Relaxed point defects in K3AuO2 (P41212)

Each is one defect in a periodic cell, named by the atoms that it adds and removes. Nearby atoms may have rearranged, and its site needn't be the most stable one. Unless it was free, the lattice is the bulk crystal's, which may come from another functional.

O in place of one Au atom (Au15K48O33, charge -3), relaxed in r2SCAN:
96
Lattice="8.7806 8.7806 0 -8.7806 8.7806 0 0 0 13.2883" pbc="T T T"
K 3.934 9.005 0.033
K 0.348 12.649 0.001
K 4.013 12.633 0
K 0.338 8.978 0.087
K -4.871 12.245 0.317
K 0.743 3.17 0.429
O -4.464 6.367 1.056
O 0.265 15.091 1.093
Au 2.281 15.119 1.098
O 0.323 6.405 1.215
Au 2.34 6.451 1.303
O 4.353 6.577 1.296
O -6.562 9.832 1.309
K -1.917 4.797 1.551
K -2.2 13.79 1.622
K 6.492 9.662 1.807
K -2.204 9.777 1.794
O 0.176 10.908 2.166
Au 2.185 10.94 2.207
O 4.197 10.948 2.242
O -0.555 2.63 2.559
O -3.805 11.568 2.585
K -4.824 8.518 2.94
K -8.295 8.809 3.045
K -4.679 4.78 3.351
K 0.461 8.398 3.391
K 4.011 8.429 3.421
K 0.496 13.576 3.392
K -6.313 11.156 3.543
K 0.301 4.84 3.577
K 4.276 4.992 3.595
O -2 8.834 4.434
K -1.94 11.29 4.405
K -2.26 2.494 4.484
Au -2.175 6.871 4.547
O 6.438 8.837 4.517
Au 6.7 6.883 4.589
O -2.304 4.913 4.668
O -1.896 13.708 4.658
Au -6.519 6.861 5.354
O -6.53 8.886 5.351
O 2.251 4.499 5.536
O 2.286 13.626 5.49
Au 2.237 6.507 5.592
O 2.245 8.508 5.606
K 2.537 11.029 5.605
K -3.949 8.885 6.324
K 8.444 8.839 6.381
K -0.353 4.831 6.739
K -4.054 5.032 6.693
K 4.751 8.568 6.712
K -0.238 8.66 6.683
K -3.925 13.588 6.721
K -0.196 13.739 6.68
K 2.188 2.41 7.156
O -0.362 2.296 7.848
Au 6.414 11.129 7.848
O 4.398 11.187 7.803
O -4.076 11.1 7.873
Au -2.072 11.13 7.877
O -0.06 11.175 7.877
K -6.497 7.817 8.349
K 2.159 12.378 8.377
O 4.806 6.712 8.815
Au -1.976 15.435 8.827
O -4.248 6.673 8.893
Au -2.233 6.664 8.87
O -0.228 6.65 8.897
K 2.285 7.093 8.881
O 0.042 15.373 8.907
K -3.975 9.232 9.901
K 8.344 9.21 9.929
K -0.325 4.032 9.974
K -0.367 9.166 9.971
K 4.725 9.195 9.968
K -4.214 12.945 10.009
K -4.01 4.17 10.067
K -0.493 12.885 10.094
O -6.62 8.898 10.783
Au -6.609 10.909 10.932
O 2.173 12.696 11.101
K 1.679 15.188 11.125
O 2.144 4.115 11.18
O 2.136 8.677 11.217
Au 2.165 10.694 11.182
K 0.937 6.277 11.76
Au -2.182 2.211 12.105
O -2.144 4.202 12.092
K 5.663 6.584 12.109
O -2.11 9.014 12.14
Au -2.208 11.007 12.101
O -2.299 12.994 12.144
O 6.489 8.995 12.159
K -2.74 6.617 12.282
K -4.95 8.857 12.973
K -8.388 8.727 13.092

K in place of one O atom (Au16K49O31, charge +1), relaxed in r2SCAN:
96
Lattice="8.7806 8.7806 0 -8.7806 8.7806 0 0 0 13.2883" pbc="T T T"
K 3.896 9.026 0.009
K -4.829 12.722 0.021
K -8.498 9.029 0.077
K -4.742 9.095 0.112
K 3.96 12.639 0.1
K 0.323 12.705 0.072
Au 1.902 6.489 1.022
O 4.217 6.483 1.033
O 0.221 15.261 1.1
O -4.539 6.449 1.214
Au 2.231 15.264 1.188
K -2.168 5.495 1.44
K -2.132 14.191 1.565
K 6.488 9.883 1.906
K -2.255 9.961 1.992
O 0.111 2.081 2.186
O 4.116 10.84 2.241
Au -6.658 10.865 2.194
Au 2.119 10.925 2.213
O 0.108 10.969 2.23
O -4.656 10.866 2.263
K 4.03 8.191 3.227
K 4.072 4.67 3.297
K -4.705 8.256 3.345
K 0.521 4.609 3.408
K 0.518 8.42 3.433
K 4.143 13.387 3.381
K 0.502 13.502 3.397
K 0.449 17.099 3.372
O -2.059 4.715 4.39
Au -2.072 6.716 4.462
Au 6.641 6.705 4.509
O -2.089 8.724 4.5
O 6.658 8.708 4.503
O -2.136 13.483 4.45
K -1.216 2.305 4.725
K -1.171 11.133 4.771
K 3.25 10.839 5.244
K -5.469 10.865 5.21
O 2.277 4.453 5.516
Au 2.27 6.462 5.516
O -6.471 8.488 5.546
O 2.29 13.256 5.528
Au 2.284 15.266 5.524
O 2.288 8.468 5.575
K -3.88 4.851 6.618
K 4.929 8.469 6.622
K -0.301 8.561 6.644
K -0.268 4.884 6.706
K 4.82 4.851 6.683
K -3.918 8.465 6.656
K -0.357 13.72 6.688
K -0.195 17.354 6.68
O -0.289 2.318 7.807
O -4.235 11.046 7.791
O 4.482 11.001 7.766
Au 6.492 11.04 7.805
Au -2.235 11.065 7.807
O -0.229 11.105 7.768
K 2.137 12.094 8.016
K 2.142 3.101 8.067
K 2.289 7.988 8.362
K -6.498 7.372 8.671
O -4.034 6.632 8.794
Au -2.033 6.666 8.842
Au 6.541 6.682 8.931
O -0.228 15.468 8.862
O -0.015 6.716 9.02
O 4.531 6.702 9.092
K -3.993 4.07 9.895
K -3.932 9.23 9.925
K -0.327 9.343 9.939
K -0.478 0.495 9.97
K -0.341 4.059 9.973
K 4.737 9.312 10.034
K -4.066 12.838 10.008
K -0.469 12.854 9.964
O 2.168 3.845 11.041
K 2.294 6.433 10.987
O 2.171 9.083 11.088
Au -6.55 10.623 11.133
Au 2.2 11.095 11.119
O 2.243 13.115 11.102
O -6.447 8.605 11.189
K 0.767 15.276 11.502
K -4.585 6.538 11.651
K -1.072 6.729 11.834
O -2.243 4.435 12.15
K 5.838 6.709 12.099
Au -2.241 2.412 12.163
O -2.205 8.981 12.186
O 6.551 9.192 12.222
Au -2.215 10.997 12.156
O -2.192 13.003 12.171
K 0.443 3.731 13.246
K 0.417 9.276 13.265

K in place of one O atom (Au16K49O31, charge +2, atomic moments summing to 0.6 μB), relaxed in r2SCAN:
96
Lattice="8.7806 8.7806 0 -8.7806 8.7806 0 0 0 13.2883" pbc="T T T"
K -4.814 12.608 0.003
K -8.505 9.017 0.085
K -4.721 9.051 0.106
K 0.33 12.714 0.075
K 3.948 12.651 0.094
Au 2.061 6.492 1.03
O 4.1 6.47 1.032
O 0.199 15.258 1.109
O -4.561 6.437 1.193
Au 2.209 15.258 1.183
K -2.241 5.417 1.45
K -2.133 14.204 1.543
K 6.516 9.947 1.935
K -2.248 9.967 2.006
O 0.127 2.11 2.189
Au -6.645 10.868 2.19
O -4.645 10.85 2.247
O 0.125 10.948 2.228
Au 2.133 10.921 2.212
O 4.131 10.858 2.236
K -4.706 8.247 3.343
K 4.061 8.283 3.314
K 0.535 4.579 3.438
K 4.115 4.592 3.367
K 4.116 13.392 3.396
K 0.499 13.493 3.401
K 0.451 17.103 3.378
K 0.536 8.463 3.481
O -2.048 4.708 4.359
Au -2.045 6.708 4.431
O -2.133 13.483 4.422
Au 6.631 6.703 4.486
O -2.058 8.713 4.485
O 6.638 8.708 4.488
K -1.22 2.3 4.759
K -1.168 11.136 4.788
K -5.501 10.843 5.24
K 3.238 10.859 5.279
O 2.289 4.454 5.513
Au 2.284 6.462 5.501
O 2.281 13.255 5.53
Au 2.277 15.263 5.526
O -6.476 8.483 5.552
O 2.306 8.469 5.563
K -3.878 4.856 6.612
K -3.912 8.459 6.648
K 4.949 8.468 6.635
K -0.258 4.894 6.714
K 4.821 4.852 6.704
K -0.315 8.552 6.654
K -0.359 13.719 6.682
K -0.201 17.346 6.677
O -0.293 2.318 7.798
O -4.236 11.033 7.798
O 4.477 11.008 7.776
Au 6.489 11.045 7.807
Au -2.236 11.058 7.809
O -0.229 11.104 7.765
K 2.133 12.128 8.028
K 2.141 3.086 8.074
K 2.29 8.048 8.327
K -6.501 7.403 8.644
O -4.035 6.631 8.795
Au -2.035 6.667 8.833
Au 6.538 6.684 8.924
O -0.234 15.469 8.851
O -0.015 6.723 9.016
O 4.526 6.707 9.105
K -3.977 4.062 9.893
K -3.923 9.226 9.939
K -0.321 9.357 9.933
K -0.479 0.497 9.965
K -0.34 4.047 9.964
K 4.732 9.326 10.017
K -4.068 12.823 10
K -0.479 12.85 9.959
K 2.282 6.427 10.871
O 2.17 3.849 11.075
O 2.173 9.077 11.115
Au -6.554 10.621 11.145
Au 2.198 11.094 11.125
O 2.24 13.111 11.102
O -6.465 8.606 11.184
K 0.731 15.276 11.485
K -4.696 6.498 11.603
K -1.117 6.736 11.791
K 5.789 6.711 12.02
Au -2.232 2.399 12.177
O -2.188 4.42 12.176
O -2.146 9.006 12.22
O 6.524 9.177 12.235
Au -2.198 11.018 12.179
O -2.221 13.027 12.195
K 0.452 3.7 13.237
K 3.932 9.137 13.276
K 0.428 9.31 13.258

Au in place of one O atom (Au17K48O31, charge +1), relaxed in r2SCAN:
96
Lattice="8.7806 8.7806 0 -8.7806 8.7806 0 0 0 13.2883" pbc="T T T"
K 0.299 8.928 0.003
K 3.945 9.229 0.123
K 3.979 12.712 0.12
O -4.622 6.494 1.141
Au 2.451 6.547 1.217
O 4.48 6.537 1.166
O 0.118 15.28 1.244
Au 2.145 15.273 1.198
O 0.447 6.557 1.327
Au -0.592 2.276 1.409
K -2.076 5.655 1.456
K -2.087 13.642 1.534
K 6.65 8.101 1.588
Au 1.92 2.161 2.025
K -2.329 9.931 1.972
O -4.871 10.876 2.221
O 0.032 10.991 2.16
Au 2.044 10.946 2.277
O 4.039 10.906 2.514
K -4.765 8.287 3.312
K 4.072 4.666 3.368
K 0.456 4.751 3.447
K 4.013 8.35 3.446
K 0.459 8.352 3.375
K 0.475 13.518 3.423
K 4.027 13.51 3.384
K -8.289 8.36 3.454
K 6.31 11.052 4.05
O -2.167 4.775 4.394
O 6.673 8.57 4.442
O -2.162 13.35 4.443
Au -2.166 6.769 4.473
O -2.177 8.777 4.467
Au -2.132 15.348 4.491
K -1.068 11.081 4.815
K -5.457 10.894 5.169
K 2.937 10.899 5.406
O 2.289 4.443 5.509
Au 2.261 6.446 5.541
Au -6.531 6.557 5.538
O 2.264 8.452 5.595
O -6.467 8.562 5.554
O 2.21 13.339 5.579
K -0.364 4.743 6.588
K 4.959 8.463 6.631
K 8.509 8.791 6.561
K -3.942 4.891 6.666
K -3.872 8.517 6.652
K -0.307 8.506 6.653
K -3.934 13.623 6.694
K -0.328 13.721 6.724
O 4.436 11.033 7.743
O -4.227 11.058 7.801
Au -2.215 11.055 7.84
O -0.206 11.075 7.813
Au 6.448 11.078 7.837
O -0.334 2.352 7.958
K 2.118 3.204 8.026
K 2.116 12.201 8.19
K 2.33 8.102 8.316
K -6.459 7.766 8.466
Au -2.018 6.685 8.807
O 0.001 6.725 8.811
O -4.035 6.684 8.866
Au 6.661 6.725 8.855
O 4.64 6.77 8.94
O -0.105 15.488 8.85
K -4.059 12.904 9.936
K -0.441 0.507 9.952
K -0.438 4.146 9.976
K -4.064 4.151 10.008
K -3.983 9.259 9.957
K -0.505 12.864 10.026
K -0.388 9.212 10.058
K 4.785 9.295 10.055
K 1.976 6.496 10.809
O 2.217 4.036 10.989
O -6.54 8.825 11.039
Au -6.572 10.828 11.077
O 2.188 12.896 11.064
O 2.241 8.923 11.194
Au 2.215 10.907 11.164
K 1.391 15.221 11.167
K -3.232 6.675 11.853
K 5.679 6.655 11.936
Au -2.257 11.015 12.201
O -2.26 13.02 12.151
O -2.227 4.312 12.279
O -2.288 9.017 12.292
O 6.554 9.078 12.3
Au -2.164 2.305 12.392
K 0.445 4.517 12.924
K -8.388 8.748 12.976
K 3.909 3.908 13.235
K -4.881 9.037 13.278
K 0.406 12.674 13.258

Au in place of one O atom (Au17K48O31, charge -1), loosely relaxed in r2SCAN:
96
Lattice="8.7806 8.7806 0 -8.7806 8.7806 0 0 0 13.2883" pbc="T T T"
K -4.816 12.718 0.016
Au -0.309 6.706 1.091
O 0.258 15.307 1.13
O -4.518 6.348 1.217
O 4.65 6.844 1.157
Au 2.264 15.237 1.191
Au 2.446 6.379 1.301
K -2.056 14.218 1.477
K -2.43 4.524 1.623
K 6.462 9.523 1.788
K -2.225 9.663 1.802
Au -6.698 10.816 2.146
Au 2.167 10.962 2.148
O 0.052 2.05 2.154
O -4.685 10.779 2.183
O 4.181 10.946 2.187
O 0.145 10.973 2.165
K 4.173 4.56 3.349
K -4.652 8.222 3.277
K 4.07 8.281 3.335
K 0.459 17.08 3.339
K 0.537 4.608 3.43
K 4.005 13.441 3.426
K 0.461 13.476 3.36
K 0.552 8.476 3.483
O -2.134 4.652 4.419
Au -2.08 6.661 4.428
Au 6.652 6.687 4.519
O -2.062 8.675 4.485
O 6.65 8.688 4.518
O -2.109 13.466 4.463
K -1.285 2.279 4.648
K -1.29 11.083 4.643
K -5.595 10.84 5.249
K 3.24 10.86 5.264
O 2.295 4.465 5.532
Au 2.288 6.477 5.543
O -6.494 8.464 5.542
O 2.214 13.234 5.52
Au 2.236 15.247 5.509
O 2.308 8.486 5.63
K -3.912 4.872 6.616
K -3.876 8.469 6.573
K 8.539 8.594 6.646
K -0.334 4.897 6.657
K 4.846 4.859 6.66
K 4.889 8.488 6.654
K -0.261 8.564 6.661
K -0.346 13.651 6.654
Au -2.3 2.32 7.804
O -0.296 2.35 7.785
O -4.322 11.062 7.767
Au -2.313 11.061 7.794
O -0.308 11.087 7.775
O 4.472 11.086 7.77
K 2.085 12.059 8.042
K 2.088 3.283 8.082
K -6.477 7.626 8.54
K 2.29 7.681 8.538
O -4.089 6.716 8.671
Au -2.091 6.686 8.784
O 4.673 6.72 8.834
Au 6.677 6.699 8.794
O -0.094 15.477 8.797
O -0.078 6.675 8.876
K -0.442 0.498 9.938
K -4.068 9.21 9.934
K 4.719 9.304 9.943
K -0.5 12.897 9.932
K -0.488 4.158 10.02
K -4.149 4.322 9.971
K -0.476 9.231 9.959
K -4.139 12.989 9.966
Au 2.125 10.945 11.038
O 2.055 12.946 10.993
O 2.141 4.078 11.057
O -6.665 8.849 11.09
O 2.154 8.939 11.055
Au -6.63 10.856 11.1
K 1.368 6.51 11.422
K 1.071 15.293 11.373
K 5.624 6.742 11.938
O -2.34 4.255 12.088
O 6.579 9.059 12.104
O -2.36 9.214 12.061
Au 6.51 11.049 12.085
Au -2.278 11.194 12.069
O -2.188 13.193 12.122
K -2.817 6.729 12.337
K 0.294 9.397 13.143
K -4.887 9.021 13.224
K 3.842 12.74 13.152
K 0.372 3.787 13.264
K -8.515 8.997 13.268
K 3.886 9.092 13.256
K 0.306 12.771 13.284

Au in place of one O atom (Au17K48O31, charge -3), loosely relaxed in r2SCAN:
96
Lattice="8.7806 8.7806 0 -8.7806 8.7806 0 0 0 13.2883" pbc="T T T"
K -8.576 8.971 0.001
K 0.276 12.773 0.041
Au 0.219 6.624 0.965
Au 2.947 6.303 1.175
O 4.985 7.399 1.217
Au 2.264 15.244 1.24
O 0.254 15.263 1.179
O -4.501 6.418 1.255
K -2.162 14.281 1.506
K -2.326 4.812 1.638
K 6.37 9.543 1.759
K -2.224 9.626 1.831
O 0.041 1.995 2.134
Au -6.709 10.731 2.138
O -4.69 10.676 2.127
O 0.077 10.974 2.152
Au 2.103 10.998 2.155
O 4.117 11.03 2.215
K -4.704 8.258 3.339
K 4.163 4.348 3.445
K 0.649 4.611 3.404
K 4.054 8.318 3.408
K 0.417 13.469 3.374
K 4.016 13.457 3.411
K 0.389 17.058 3.352
K 0.54 8.496 3.498
O -2.164 4.672 4.43
Au -2.117 6.688 4.46
O -2.117 8.708 4.512
O -2.127 13.452 4.484
K -1.321 2.291 4.557
Au 6.632 6.678 4.572
O 6.644 8.686 4.6
K -1.238 11.082 4.723
K 3.338 10.869 5.193
K -5.796 10.816 5.414
O 2.295 4.488 5.548
O -6.532 8.414 5.536
O 2.197 13.181 5.515
Au 2.213 15.198 5.514
Au 2.295 6.517 5.557
O 2.296 8.546 5.684
K -3.93 4.859 6.613
K -0.313 4.881 6.6
K -3.936 8.487 6.583
K -0.276 8.567 6.645
K 4.806 4.855 6.684
K 4.886 8.498 6.678
K 8.546 8.611 6.652
K -0.371 13.648 6.678
Au -2.281 2.346 7.799
O -0.275 2.376 7.792
O -4.392 11.045 7.841
Au -2.38 11.051 7.835
O -0.372 11.074 7.771
O 4.487 11.103 7.761
K 2.056 11.907 7.938
K 2.066 3.398 8.184
K 2.266 7.765 8.471
O -4.087 6.709 8.644
K -6.502 7.469 8.634
Au -2.088 6.686 8.717
O -0.075 6.68 8.762
O 4.613 6.717 8.837
Au 6.622 6.683 8.802
O -0.145 15.44 8.8
K -0.436 0.482 9.861
K -4.086 9.162 9.948
K 4.7 9.311 9.921
K -0.502 12.882 9.916
K -0.509 4.222 10.043
K -4.209 4.361 9.98
K -0.467 9.192 9.962
K -4.148 13.014 10.018
O 2.099 3.926 10.969
O 2.14 9.026 10.958
Au 2.096 11.034 11.016
O -6.674 8.693 11.123
Au -6.668 10.703 11.069
O 2.024 13.04 11.057
K 1.715 6.464 11.29
K 0.84 15.276 11.457
O 6.652 9.078 11.913
K 5.596 6.793 12.012
Au 6.496 11.058 12.019
O -2.414 4.26 12.121
O -2.353 9.229 12.065
Au -2.262 11.211 12.069
O -2.184 13.214 12.13
K -2.535 6.746 12.311
K 0.285 9.397 13.103
K 0.391 3.711 13.21
K -4.877 8.875 13.206
K 3.818 9.255 13.21
K -4.906 12.405 13.233
K 3.862 12.806 13.189

Au in place of one O atom (Au17K48O31, charge -2, atomic moments summing to 0.6 μB), loosely relaxed in r2SCAN:
96
Lattice="8.7806 8.7806 0 -8.7806 8.7806 0 0 0 13.2883" pbc="T T T"
K -8.567 8.98 0.002
K 0.277 12.771 0.039
Au 0.211 6.628 0.978
Au 2.945 6.309 1.158
O -4.504 6.42 1.244
O 4.963 7.385 1.217
Au 2.262 15.246 1.23
O 0.253 15.266 1.17
K -2.158 14.282 1.499
K -2.331 4.806 1.63
K 6.377 9.531 1.756
K -2.225 9.625 1.828
O 0.055 2.005 2.162
Au -6.699 10.738 2.159
O -4.685 10.686 2.155
O 0.089 10.973 2.166
Au 2.112 11 2.164
O 4.124 11.025 2.231
K -4.704 8.251 3.339
K 0.389 17.051 3.349
K 4.159 4.375 3.438
K 0.637 4.618 3.394
K 4.051 8.327 3.407
K 0.417 13.473 3.371
K 4.017 13.468 3.411
K 0.536 8.5 3.496
O -2.147 4.678 4.419
Au -2.112 6.688 4.453
O -2.11 8.703 4.506
O -2.135 13.452 4.483
K -1.334 2.288 4.554
Au 6.625 6.675 4.565
O 6.639 8.679 4.595
K -1.249 11.083 4.714
K 3.329 10.87 5.196
K -5.814 10.818 5.415
O 2.292 4.498 5.54
O -6.538 8.412 5.546
O 2.196 13.188 5.524
Au 2.206 15.2 5.521
Au 2.285 6.518 5.557
O 2.292 8.537 5.683
K -3.921 4.864 6.612
K -0.322 4.887 6.605
K -3.936 8.479 6.584
K 4.808 4.865 6.684
K 4.887 8.492 6.681
K -0.29 8.555 6.65
K 8.53 8.591 6.655
K -0.378 13.65 6.677
O 4.5 11.098 7.748
Au -2.27 2.338 7.778
O -0.265 2.37 7.764
O -4.384 11.056 7.813
Au -2.375 11.052 7.818
O -0.369 11.073 7.762
K 2.063 11.911 7.945
K 2.07 3.41 8.181
K 2.263 7.77 8.478
K -6.505 7.456 8.639
O -4.081 6.707 8.654
Au -2.084 6.681 8.733
O -0.071 6.675 8.783
O 4.604 6.713 8.849
Au 6.612 6.679 8.811
O -0.16 15.44 8.8
K -0.44 0.483 9.863
K -4.082 9.168 9.943
K 4.71 9.316 9.924
K -0.507 12.88 9.916
K -0.511 4.204 10.038
K -4.193 4.349 9.98
K -0.469 9.199 9.962
K -4.136 12.996 10.015
O 2.101 3.934 10.963
O 2.139 9.024 10.965
Au 2.099 11.029 11.016
O 2.025 13.029 11.042
O -6.678 8.71 11.112
Au -6.666 10.714 11.061
K 1.709 6.465 11.299
K 0.853 15.277 11.456
O 6.65 9.077 11.925
K 5.592 6.789 12.009
Au 6.502 11.056 12.027
O -2.403 4.257 12.125
O -2.347 9.227 12.068
Au -2.261 11.207 12.07
O -2.19 13.209 12.128
K -2.539 6.744 12.308
K 0.283 9.401 13.113
K 0.393 3.71 13.214
K -4.875 8.881 13.207
K 3.824 9.27 13.218
K -4.901 12.399 13.239
K 3.863 12.806 13.187
